Relaxed structures: amorphous As60Se40

A learned potential made each cell by melting and quenching, and set its density. DFT then relaxed only the atoms.

A cell of the glass (48 As and 32 Se atoms), relaxed in r2SCAN-D3:
80
Lattice="13.2859 0 0 0 13.2859 0 0 0 13.2859" pbc="T T T"
As 10.013 10.812 0.06
Se 5.992 4.196 0.542
Se 12.368 11.174 0.46
As 7.618 5.901 0.699
As 8.043 2.313 0.802
Se 2.563 10.443 0.754
As 3.694 8.256 0.98
As 9.843 0.435 1.148
Se 1.969 0.511 1.418
As 11.967 7.508 1.61
As 5.533 0.426 1.837
Se 0.607 6.07 1.776
As 1.472 2.85 1.944
Se 9.249 5.13 2.35
As 9.366 9.709 2.251
Se 11.226 2.012 2.404
Se 6.044 11.454 2.539
As 4.144 5.422 2.749
Se 7.145 1.791 3.022
As 7.597 6.737 3.033
As 2.232 10.47 3.138
As 8.27 11.695 3.321
As 4.2 8.852 3.395
Se 3.25 3.346 3.563
Se 12.735 8.648 3.575
As 11.248 10.553 3.609
As 2.762 12.997 3.57
As 6.153 5.094 4.174
Se 2.933 6.974 4.285
As 11.004 1.106 4.622
As 0.113 1.872 4.837
Se 0.672 12.829 4.779
As 9.23 2.754 5.314
Se 7.903 10.501 5.372
Se 11.363 5.767 5.607
As 10.205 9.919 5.87
Se 5.739 1.507 6.027
As 5.726 6.645 6.082
Se 8.08 7.35 6.382
As 8.09 0.915 6.575
Se 2.282 8.944 6.794
Se 4.615 11.445 6.85
As 0.091 6.185 6.887
Se 0.764 2.765 6.996
Se 10.998 11.908 7.046
As 10.089 4.359 7.067
As 13.163 8.717 7.125
As 6.429 4.635 7.514
As 4.817 0.311 7.839
As 8.464 5.915 8.212
As 1.302 12.265 8.19
As 12.316 1.781 8.335
As 3.052 10.544 8.455
Se 8.131 1.788 8.807
As 4.047 6.768 8.976
As 11.149 3.764 9.172
As 12.718 5.731 9.243
As 2.553 0.858 9.334
Se 5.958 8.321 9.369
Se 5.123 4.646 9.5
As 11.014 11.631 9.486
As 6.639 0.067 9.588
As 13.163 8.802 9.611
Se 1.524 4.819 9.707
As 10.696 9.156 9.67
As 0.118 11.28 10.128
Se 0.103 1.181 10.474
Se 3.002 7.498 11.025
Se 3.64 12.989 11.149
As 4.697 9.251 11.179
As 5.396 1.391 11.315
As 10.5 8.631 12.116
Se 10.421 1.121 12.17
Se 11.864 4.343 12.409
As 12.545 2.111 12.652
As 0.781 5.472 12.679
As 12.836 8.93 12.95
As 6.897 0.338 13.031
Se 2.352 3.708 13.13
Se 5.844 8.644 13.251

A cell of the glass (48 As and 32 Se atoms), relaxed in r2SCAN-D3:
80
Lattice="13.2859 0 0 0 13.2859 0 0 0 13.2859" pbc="T T T"
Se 2.24 6.264 0.012
Se 6.435 11.686 0.374
As 12.022 6.565 0.69
As 8.375 10.272 0.678
As 13.212 0.249 0.901
Se 3.68 2.431 0.935
As 2.177 12.533 1.361
As 7.924 2.04 1.514
As 12.178 11.365 1.715
As 1.142 10.34 1.916
As 3.866 8.622 2.11
Se 8.538 4.288 2.156
As 5.246 5.304 2.183
Se 11.174 8.22 2.22
As 2.002 6.944 2.324
As 2.097 3.211 2.617
Se 9.107 12.033 2.819
Se 5.851 7.493 2.96
Se 6.058 1.971 3.104
Se 11.46 1.913 3.209
As 9.204 1.04 3.403
As 3.213 5.213 3.582
As 6.767 4.21 3.831
Se 12.458 5.185 3.959
Se 3.799 9.874 4.175
As 2.953 1.51 4.316
As 1.502 10.655 4.339
As 11.335 7.281 4.474
Se 8.797 6.553 4.611
As 10.787 3.66 4.787
As 9.922 10.031 4.928
As 11.864 11.566 5.088
As 6.968 13.221 5.228
Se 0.436 8.723 5.297
Se 0.983 0.968 5.626
Se 4.06 3.072 5.791
As 8.636 11.582 6.328
Se 4.817 12.692 6.284
As 10.54 13.25 6.427
As 6.512 8.757 6.65
Se 7.512 1.662 6.814
As 0.71 2.988 6.909
As 8.213 6.867 6.907
As 4.659 7.058 6.884
Se 11.608 3.15 7.04
Se 6.303 5.315 7.119
As 10.487 9.019 7.235
As 12.56 10.473 7.196
As 5.138 1.528 7.412
As 3.753 10.345 8.382
Se 11.642 12.598 8.405
As 9.108 10.612 8.55
Se 1.829 11.711 8.94
As 2.723 0.687 9.025
As 7.164 9.142 9.003
Se 0.781 2.062 9.203
Se 3.188 5.038 9.415
As 4.558 7 9.357
Se 5.79 11.05 9.742
Se 2.818 8.661 9.766
As 6.067 3.031 9.912
Se 7.945 4.572 10.133
As 10.898 6.302 10.502
Se 13.098 7.274 10.457
As 9.133 1.301 10.717
Se 11.478 4.029 11.057
Se 6.764 1.209 11.29
As 3.46 0.576 11.407
As 4.329 4.211 11.37
As 13.146 12.619 11.85
As 9.264 3.494 11.861
As 9.719 11.224 12.038
As 2.469 2.728 12.143
As 2.21 11.89 12.226
As 5.362 10.043 12.286
Se 7.191 8.605 12.418
Se 10.102 7.078 12.616
As 12.024 10.525 12.65
Se 9.883 0.235 12.743
As 0.479 7.895 12.679

A cell of the glass (48 As and 32 Se atoms), relaxed in r2SCAN-D3:
80
Lattice="13.2859 0 0 0 13.2859 0 0 0 13.2859" pbc="T T T"
Se 0.172 7.151 0.581
As 3.111 3.355 0.799
As 0.653 3.47 1.102
As 3.261 5.84 1.133
Se 8.608 4.397 1.335
As 5.728 8.836 1.458
As 13.032 12.214 1.601
As 10.475 3.004 2.063
As 10.724 11.356 2.159
As 1.056 5.692 2.264
As 3.102 11.637 2.6
Se 11.253 9.061 2.656
As 7.591 9.853 2.666
Se 0.97 10.546 2.825
Se 13.153 0.729 3.234
Se 2.939 2.904 3.182
Se 9.097 1.525 3.346
As 4.155 9.56 3.309
As 5.108 3.781 3.847
As 5.841 13.115 3.813
As 8.029 7.769 3.91
Se 4.681 6.227 4.007
Se 11.171 4.169 4.077
As 5.989 10.742 4.429
As 3.508 12.91 4.747
As 10.213 8.524 4.803
Se 7.852 4.702 4.966
As 12.222 12.623 4.96
As 9.484 2.945 5.319
Se 9.52 10.621 5.737
Se 7.108 0.266 5.819
Se 4.658 3.196 6.111
Se 6.998 8.229 6.074
As 2.336 8.441 6.201
As 0.968 11.777 6.207
Se 1.552 6.133 6.279
As 5.229 6.616 6.32
As 4.207 11.175 6.402
Se 11.59 0.971 6.605
As 0.011 2.665 6.562
As 13.164 9.619 6.769
As 6.516 4.52 6.918
As 11.836 6.951 7.48
As 5.479 12.969 7.552
Se 1.9 1.625 7.657
As 10.85 10.533 7.733
Se 10.597 4.871 7.772
As 0.67 12.97 8.356
As 2.894 8.4 8.594
Se 10.232 8.398 8.616
As 12.514 3.745 8.705
As 2.042 6.031 8.671
Se 6.83 11.754 9.138
As 0.609 9.245 9.155
Se 2.534 11.891 9.447
As 6.705 1.894 9.635
As 13.161 6.881 9.557
Se 11.301 2.051 9.871
Se 5.086 3.543 10.319
As 12.44 11.382 10.701
As 5.711 13.207 10.798
As 8.267 5.268 10.861
As 7.625 7.676 11.056
Se 5.287 7.237 11.35
As 4.531 9.547 11.318
Se 1.325 1.209 11.573
As 1.427 12.08 11.64
As 8.11 2.284 11.707
Se 10.645 12.715 11.783
As 12.389 1.991 12.063
As 6.508 4.141 12.207
Se 13.233 4.245 12.221
Se 11.993 9.629 12.284
As 2.044 6.737 12.389
Se 7.195 0.277 12.687
Se 2.556 9.095 12.656
As 9.748 5.647 12.882
Se 5.827 10.563 13.077
As 10.013 10.783 13.079
Se 8.612 7.736 13.273

A cell of the glass (48 As and 32 Se atoms), relaxed in r2SCAN-D3:
80
Lattice="13.2859 0 0 0 13.2859 0 0 0 13.2859" pbc="T T T"
As 8.147 6.192 0.03
As 5.699 3.954 0.07
As 0.87 8.767 0.132
As 11.512 6.179 0.448
As 4.239 2.011 0.532
As 9.192 3.678 0.762
Se 3.163 8.756 0.785
As 2.636 12.324 0.91
Se 9.698 7.675 1.006
As 12.085 11.902 0.977
As 1.988 2.81 1.286
As 12.709 0.92 1.654
As 5.225 5.724 1.721
Se 0.096 7.143 1.707
Se 0.83 10.79 1.747
Se 6.438 12.353 1.76
Se 11.004 4.477 2.097
As 4.417 11.244 2.447
Se 7.516 3.27 2.537
As 1.717 0.694 2.582
As 3.318 4.991 3.142
As 9.349 11.101 3.281
As 9.73 0.276 3.447
Se 6.849 8.51 3.799
As 7.548 1.307 4.031
Se 4.348 12.685 4.332
As 4.348 3.04 4.381
Se 11.311 10.479 4.61
Se 3.621 6.854 4.718
Se 10.07 7.02 4.681
As 7.742 6.482 4.754
As 7.862 10.223 5.118
As 11.461 0.311 5.21
Se 2.137 2.406 5.164
Se 11.744 2.732 5.378
As 1.584 5.998 5.733
Se 1.192 11.745 5.821
Se 8.009 2.763 5.921
As 9.924 9.027 6.012
As 3.53 11.233 6.101
As 4.812 4.392 6.491
As 2.387 4.006 6.967
Se 7.633 6.796 7.159
As 4.084 0.045 7.32
As 6.462 12.695 7.273
Se 13.024 8.647 7.37
Se 10.656 0.185 7.538
As 11.904 5.521 7.636
As 5.838 8.369 7.598
As 11.861 2.295 7.761
As 1.702 7.276 7.841
As 7.347 1.709 7.982
As 0.416 11.565 8.132
Se 5.211 2.822 8.308
Se 10.358 4.002 8.674
As 11.379 7.644 8.859
As 7.791 9.609 8.859
Se 1.192 0.432 9.13
Se 2.342 10.432 9.081
As 0.624 5.448 9.182
Se 6.43 11.573 9.42
As 3.284 12.608 9.594
Se 5.106 7.528 9.693
As 9.441 11.276 10.437
Se 12.825 7.01 10.659
Se 8.543 6.443 10.915
As 7.056 8.357 10.927
Se 11.597 10.327 10.909
As 11.056 0.571 11.152
As 4.261 4.412 11.215
Se 3.9 2.034 11.419
Se 12.273 2.667 11.624
As 12.828 12.21 11.865
Se 7.507 1.103 12.181
Se 2.371 5.404 12.416
As 6.574 12.201 12.586
As 8.876 11.272 12.802
As 0.678 1.491 12.863
As 4.184 6.832 13.052
As 9.606 0.446 13.212

A cell of the glass (48 As and 32 Se atoms), relaxed in r2SCAN-D3:
80
Lattice="13.2859 0 0 0 13.2859 0 0 0 13.2859" pbc="T T T"
Se 6.019 10.419 0.086
As 8.5 0.013 0.339
Se 3.481 0.973 0.287
As 0.28 5.289 0.433
As 7.985 5.849 0.429
As 2.683 4.516 0.534
As 1.495 2.304 0.597
As 3.729 10.406 0.618
As 10.207 6.851 0.842
Se 10.834 10.566 1.229
As 6.219 12.629 1.168
Se 0.809 11.9 1.419
Se 6.041 3.013 1.497
As 8.372 3.637 1.481
Se 0.324 7.476 1.548
Se 6.643 6.757 2.194
As 3.086 5.22 2.85
Se 3.481 10.344 3.034
As 10.029 7.637 3.197
As 5.854 9.914 3.409
Se 6.918 12.075 3.421
As 5.105 3.896 3.528
Se 11.06 4.091 3.718
As 3.561 1.987 3.9
As 8.653 4.037 3.89
As 8.065 6.445 4.065
As 1.681 3.637 4.157
As 11.93 12.84 4.223
As 11.789 6.289 4.269
Se 0.225 9.635 4.563
As 0.924 13.28 5.123
As 11.434 10.621 5.16
Se 4.271 7.574 5.54
Se 10.525 0.776 5.696
As 6.515 1.537 5.759
As 1.732 11.016 5.776
As 5.51 9.664 5.895
As 4.073 1.612 6.222
Se 1.999 4.687 6.237
Se 7.792 8.938 6.228
As 10.887 6.902 6.652
Se 7.15 12.799 6.987
As 4.4 3.991 7.105
As 0.401 1.003 7.319
Se 6.878 3.241 7.374
As 5.391 6.459 7.351
Se 10.272 4.722 7.548
As 11.69 10.95 7.609
As 11.436 0.141 7.797
Se 12.851 7.298 7.84
As 0.822 10.653 8.027
As 5.153 12.271 8.211
As 8.271 10.117 8.33
Se 1.532 12.809 8.8
As 12.243 4.328 8.864
Se 3.878 7.134 9.009
Se 3.303 3.682 9.209
Se 6.081 10.271 9.289
Se 8.857 8.167 9.651
Se 6.844 5.042 9.923
Se 5.281 0.432 10.134
As 7.681 0.555 10.211
As 10.704 2.797 10.221
As 11.727 6.119 10.505
Se 10.293 11.501 10.683
As 4.946 4.011 10.948
As 5.255 6.503 10.926
As 10.674 9.083 10.963
As 12.486 1.223 11.053
As 0.751 6.297 11.504
Se 0.926 2.84 11.606
As 8.117 11.821 11.635
Se 10.625 4.412 11.972
Se 7.8 1.869 12.241
Se 3.061 8.494 12.628
As 0.618 8.506 12.716
As 2.338 12.268 12.924
As 12.299 11.747 12.994
Se 11.535 0.769 13.199
As 9.449 9.066 13.158

A cell of the glass (48 As and 32 Se atoms), relaxed in r2SCAN-D3:
80
Lattice="13.2859 0 0 0 13.2859 0 0 0 13.2859" pbc="T T T"
As 6.56 3.522 0.049
As 6.789 10.957 0.011
Se 8.306 5.184 0.088
Se 3.948 8.409 0.132
Se 12.956 1.453 0.282
As 11.141 3.063 0.494
Se 7.774 8.881 0.56
As 4.029 4.914 0.708
As 0.664 8.948 0.871
Se 1.812 5.814 1.252
As 11.469 9.2 1.321
As 1.476 2.447 1.53
As 2.758 0.298 1.713
Se 5.25 10.789 2.059
Se 6.797 3.206 2.427
As 6.25 0.879 2.833
Se 6.298 6.877 2.795
As 6.861 9.25 2.975
Se 11.391 10.26 3.462
As 0.371 11.094 3.551
As 3.947 1.218 3.686
As 1.892 5.84 3.715
Se 0.006 7.331 3.834
Se 0.017 0.166 3.986
As 11.291 6.03 4.06
As 12.217 3.729 4.244
Se 3.159 7.749 4.369
As 7.61 1.502 4.846
As 4.578 4.294 4.937
Se 3.731 12.46 4.904
As 5.306 6.773 4.981
Se 8.127 5.044 5.262
As 8.913 11.955 5.375
Se 5.907 9.676 5.478
As 8.234 9.539 5.746
Se 0.808 10.586 5.867
As 10.848 2.82 6.048
As 6.576 3.415 6.109
Se 11.025 6.602 6.369
As 0.328 12.901 6.363
Se 13.151 3.443 6.457
Se 7.152 13.144 6.517
As 2.724 0.355 6.709
Se 3.399 4.469 7.044
As 9.652 4.811 7.079
As 10.408 11.415 7.294
Se 0.755 7.401 7.849
As 4.24 6.544 7.926
As 8.357 10.269 8.117
Se 3.065 11.847 8.28
Se 10.222 0.158 8.577
As 12.982 5.519 8.602
Se 9.177 8.153 8.855
As 6.361 5.787 9
Se 0.461 0.977 9.493
As 12.809 10.758 9.452
As 2.516 6.973 9.674
Se 5.904 3.651 10.034
Se 1.482 4.829 10.046
Se 5.373 9.029 10.069
As 8.236 2.954 10.18
As 11.857 12.906 10.272
As 2.37 13.049 10.286
As 1.479 10.826 10.953
As 9.184 5.05 11.122
As 6.39 7.093 11.119
Se 8.695 11.029 11.07
As 9.269 8.784 11.208
As 11.71 9.485 11.273
As 11.506 4.338 11.632
As 4.12 6.482 11.986
As 0.073 7.756 12.042
As 4.716 10.25 12.047
As 7.695 1.614 12.166
As 2.874 3.029 12.83
Se 11.67 6.311 13.038
As 11.512 11.16 13.054
Se 9.778 1.152 13.151
Se 4.294 1.094 13.284
As 0.7 11.289 13.27
